Relaxed structures: Fd-3m MgAl2O4(111) on P63/mmc MoSe2(0001)

2 cells of MgAl2O4(111) on 6 of MoSe2(0001), with [1-10] along [1-100]; the film is strained by +0.6% and +0.6% in the plane and −0.2% along its normal. The learned potential PET-MAD placed the film on the substrate, for up to three pairs of terminations. DFT then relaxed up to 6 Å on each side of the interface, with the rest of the substrate held and the rest of the film rigid, and the same atoms of each slab alone.

The strained slab of Fd-3m MgAl2O4(111) alone (32 Al, 16 Mg and 64 O atoms), relaxed in r2SCAN+rVV10:
112
Lattice="0 5.733 0 -9.9299 0 0 0 0 32" pbc="T T F"
Al -3.387 1.889 7.058
Mg -6.808 1.888 7.376
Mg -1.563 4.756 7.406
O -2.637 0.527 7.665
O -4.928 1.887 7.73
O -2.641 3.256 7.659
O -7.531 0.371 8.028
O -0.087 1.888 8.046
O -7.531 3.406 8.029
O -9.847 4.755 8.077
O -5.017 4.756 8.053
Al -9.106 0.443 8.938
Al -9.107 3.333 8.938
Al -6.736 4.755 8.906
Al -4.274 0.362 9.046
Al -4.273 3.418 9.047
Al -1.545 1.887 9.096
O -3.349 1.89 9.768
O -8.295 4.755 10.018
O -8.555 1.889 10.145
O -3.477 4.757 10.083
O -5.707 0.322 10.164
O -0.832 0.615 10.161
O -0.833 3.161 10.159
O -5.707 3.457 10.164
Mg -6.729 1.889 10.748
Mg -1.656 4.755 10.793
Al -0.03 1.889 11.36
Al -5.049 4.756 11.379
Mg -3.358 1.889 11.882
Mg -8.328 4.756 11.928
O -4.282 0.3 12.579
O -9.244 0.612 12.58
O -1.524 1.891 12.579
O -9.247 3.167 12.579
O -4.279 3.478 12.58
O -6.489 4.757 12.579
O -6.673 1.89 12.7
O -1.708 4.757 12.7
Al -5.844 0.457 13.678
Al -0.88 0.457 13.677
Al -8.327 1.889 13.678
Al -5.845 3.323 13.677
Al -0.879 3.323 13.678
Al -3.362 4.755 13.678
O -0.051 1.889 14.655
O -5.016 4.756 14.655
O -2.444 0.302 14.775
O -7.406 0.612 14.776
O -5.2 1.89 14.776
O -7.409 3.168 14.775
O -2.442 3.478 14.776
O -0.235 4.756 14.776
Mg -3.362 1.89 15.411
Mg -8.327 4.756 15.411
Al -6.672 1.89 16
Al -1.707 4.757 16
Mg -0.052 1.89 16.591
Mg -5.017 4.756 16.591
O -0.972 0.3 17.226
O -5.934 0.612 17.227
O -8.144 1.891 17.225
O -5.937 3.167 17.226
O -0.969 3.478 17.227
O -3.179 4.757 17.225
O -3.363 1.89 17.347
O -8.328 4.757 17.347
Al -7.5 0.457 18.323
Al -2.534 0.457 18.324
Al -5.017 1.889 18.325
Al -7.499 3.323 18.324
Al -2.535 3.323 18.323
Al -0.052 4.755 18.325
O -6.671 1.889 19.302
O -1.706 4.756 19.302
O -9.064 0.302 19.421
O -4.097 0.612 19.422
O -1.891 1.89 19.422
O -4.099 3.168 19.421
O -9.062 3.478 19.422
O -6.855 4.756 19.422
Mg -0.051 1.889 20.093
Mg -5.019 4.756 20.14
Al -3.339 1.891 20.638
Al -8.341 4.756 20.661
Mg -6.723 1.889 21.221
Mg -1.659 4.758 21.272
O -7.542 0.29 21.836
O -2.678 0.593 21.829
O -2.68 3.191 21.826
O -7.542 3.488 21.836
O -9.76 4.755 21.843
O -4.894 1.892 21.894
O -0.088 1.888 21.99
O -5.021 4.76 22.175
Al -6.808 4.755 22.93
Al -4.125 0.537 22.955
Al -4.123 3.248 22.954
Al -9.211 0.463 23.07
Al -1.658 1.888 23.099
Al -9.211 3.314 23.07
O -8.462 1.888 23.922
O -3.377 1.892 23.927
O -8.311 4.755 23.934
O -0.866 0.529 23.959
O -0.864 3.247 23.96
O -3.479 4.755 24.248
O -5.75 0.355 24.267
O -5.755 3.433 24.256
Mg -6.788 1.893 24.556
Mg -1.599 4.754 24.652
Al -5.002 4.756 25.029
